Relaxed structures: Zr2Pt3Si4

Films of Zr2Pt3Si4 with (110) faces were cut to different thicknesses. Each has the bulk's composition, and bare surfaces. Indices refer to the conventional cell of the ordered crystal (Cmce). The in-plane lattice was held at the bulk's, and all atoms relaxed.

Zr2Pt3Si4 (Cmce), relaxed in PBEsol:
{"group": "Cmce", "cell": {"a": 5.421, "b": 14.266, "c": 7.172}, "sites": [["Pt", "4a", 0, 0, 0], ["Pt", "8e", 0.25, 0.2289, 0.25], ["Si", "8e", 0.25, 0.0608, 0.25], ["Si", "8f", 0, 0.178, 0.9718], ["Zr", "8f", 0, 0.0983, 0.5941]]}

The (110) surface of Zr2Pt3Si4 (Cmce), 5.1 Å film, relaxed in r2SCAN:
18
Lattice="7.1865 0 0 0 7.6657 0 0 0 17.4523" pbc="T T F"
Si 5.299 7.054 6.771
Si 7.023 3.267 6.853
Zr 4.565 4.436 7.126
Pt 5.058 1.698 7.416
Pt 1.959 2.293 7.45
Pt 7.109 5.765 7.672
Si 1.982 4.63 7.8
Zr 2.814 7.246 7.807
Si 0.123 0.616 8.025
Si 3.716 2.212 9.427
Zr 6.408 3.247 9.646
Si 5.575 5.863 9.652
Pt 3.516 4.728 9.78
Pt 5.552 0.535 10.002
Pt 1.464 1.13 10.036
Zr 0.972 6.057 10.326
Si 3.43 7.226 10.599
Si 1.706 3.44 10.682

The (110) surface of Zr2Pt3Si4 (Cmce), 5.1 Å film, relaxed in PBEsol:
18
Lattice="7.1724 0 0 0 7.6311 0 0 0 17.4523" pbc="T T F"
Si 7.011 3.235 6.833
Si 5.271 7.005 6.78
Zr 4.539 4.406 7.148
Pt 5.045 1.689 7.412
Pt 1.962 2.267 7.484
Pt 7.095 5.717 7.639
Si 1.977 4.596 7.867
Zr 2.833 7.203 7.869
Si 0.13 0.589 8.023
Si 3.716 2.226 9.429
Zr 6.419 3.243 9.584
Si 5.563 5.85 9.585
Pt 3.509 4.729 9.813
Pt 5.548 0.548 9.968
Pt 1.458 1.125 10.04
Zr 0.953 6.04 10.305
Si 3.424 7.211 10.619
Si 1.685 3.441 10.672

The (110) surface of Zr2Pt3Si4 (Cmce), 7.6 Å film, relaxed in r2SCAN:
27
Lattice="7.1865 0 0 0 7.6657 0 0 0 19.9862" pbc="T T F"
Si 5.324 7.009 6.681
Si 7.159 3.28 6.762
Zr 4.642 4.424 7.065
Pt 5.335 1.655 7.374
Pt 2.006 2.236 7.457
Pt 0.107 5.751 7.464
Si 0.282 0.533 7.904
Si 2.104 4.6 7.926
Zr 3.032 7.172 8.143
Si 3.774 2.363 9.075
Si 5.518 6.013 9.134
Zr 6.425 3.421 9.601
Pt 5.734 0.631 9.957
Pt 1.452 1.229 10.029
Pt 3.593 4.763 9.993
Zr 0.761 6.105 10.386
Si 1.668 3.513 10.852
Si 3.413 7.163 10.911
Zr 4.155 2.353 11.843
Si 6.904 1.327 12.082
Si 5.083 4.926 12.061
Pt 7.079 3.775 12.522
Pt 5.181 7.29 12.529
Pt 1.851 0.205 12.612
Zr 2.544 5.102 12.922
Si 0.027 6.245 13.224
Si 1.863 2.517 13.305

The (110) surface of Zr2Pt3Si4 (Cmce), 7.6 Å film, relaxed in PBEsol:
27
Lattice="7.1724 0 0 0 7.6311 0 0 0 19.9862" pbc="T T F"
Si 5.28 6.96 6.689
Si 7.123 3.246 6.792
Zr 4.6 4.387 7.106
Pt 5.305 1.637 7.384
Pt 1.996 2.21 7.486
Pt 0.074 5.7 7.478
Si 0.267 0.512 7.921
Si 2.067 4.563 7.986
Zr 3.008 7.126 8.15
Si 3.768 2.33 9.103
Si 5.498 5.988 9.15
Zr 6.416 3.402 9.603
Pt 5.725 0.636 9.951
Pt 1.447 1.216 10.035
Pt 3.586 4.741 9.993
Zr 0.757 6.081 10.384
Si 1.674 3.495 10.836
Si 3.405 7.152 10.883
Zr 4.165 2.356 11.836
Si 5.106 4.92 12
Si 6.906 1.339 12.065
Pt 7.099 3.783 12.508
Pt 5.176 7.272 12.5
Pt 1.868 0.215 12.602
Zr 2.572 5.096 12.881
Si 0.049 6.237 13.194
Si 1.892 2.523 13.297

The (110) surface of Zr2Pt3Si4 (Cmce), 10.1 Å film, relaxed in r2SCAN:
36
Lattice="7.1865 0 0 0 7.6657 0 0 0 22.5202" pbc="T T F"
Si 5.316 7.006 6.654
Si 7.176 3.25 6.757
Zr 4.637 4.415 7.043
Pt 2.079 2.221 7.325
Pt 5.385 1.65 7.383
Pt 0.058 5.714 7.532
Si 2.087 4.592 7.732
Si 0.334 0.541 7.775
Zr 2.963 7.16 8.045
Si 3.708 2.358 9.061
Si 5.422 6.063 9.103
Zr 6.351 3.396 9.628
Pt 3.463 4.748 9.843
Pt 1.392 1.275 9.922
Pt 5.214 0.638 9.984
Zr 0.618 6.044 10.486
Si 3.232 7.18 10.844
Si 1.651 3.5 10.876
Si 5.244 5.058 11.644
Si 6.825 1.378 11.676
Zr 4.211 2.514 12.034
Pt 1.621 0.254 12.536
Pt 4.985 7.283 12.599
Pt 7.056 3.81 12.677
Zr 2.758 5.162 12.892
Si 1.829 2.495 13.417
Si 0.115 6.2 13.46
Zr 6.556 1.398 14.475
Si 3.927 0.351 14.745
Si 5.68 3.966 14.788
Pt 3.651 2.844 14.988
Pt 1.792 6.908 15.138
Pt 5.672 6.337 15.195
Zr 1.044 4.143 15.477
Si 3.582 5.308 15.763
Si 1.722 1.553 15.866

The (110) surface of Zr2Pt3Si4 (Cmce), 10.1 Å film, relaxed in PBEsol:
36
Lattice="7.1724 0 0 0 7.6311 0 0 0 22.5202" pbc="T T F"
Si 5.273 6.94 6.658
Si 7.142 3.197 6.8
Zr 4.6 4.36 7.098
Pt 5.334 1.616 7.4
Pt 2.057 2.174 7.4
Pt 0.036 5.653 7.539
Si 0.289 0.495 7.837
Si 2.058 4.537 7.826
Zr 2.951 7.097 8.066
Si 3.714 2.318 9.116
Si 5.423 6.014 9.114
Zr 6.352 3.374 9.631
Pt 1.388 1.235 9.95
Pt 3.473 4.72 9.884
Pt 5.31 0.623 9.983
Zr 0.647 6.011 10.479
Si 3.258 7.157 10.805
Si 1.662 3.468 10.875
Si 5.248 5.052 11.645
Si 6.844 1.363 11.715
Zr 4.233 2.508 12.042
Pt 1.724 0.266 12.538
Pt 7.059 3.8 12.637
Pt 4.974 7.285 12.57
Zr 2.766 5.145 12.889
Si 1.837 2.506 13.406
Si 0.128 6.201 13.404
Zr 6.537 1.422 14.454
Si 3.875 0.394 14.683
Si 5.644 3.983 14.694
Pt 3.622 2.866 14.981
Pt 5.643 6.346 15.121
Pt 1.748 6.903 15.12
Zr 1.013 4.16 15.422
Si 3.555 5.323 15.72
Si 1.687 1.58 15.862
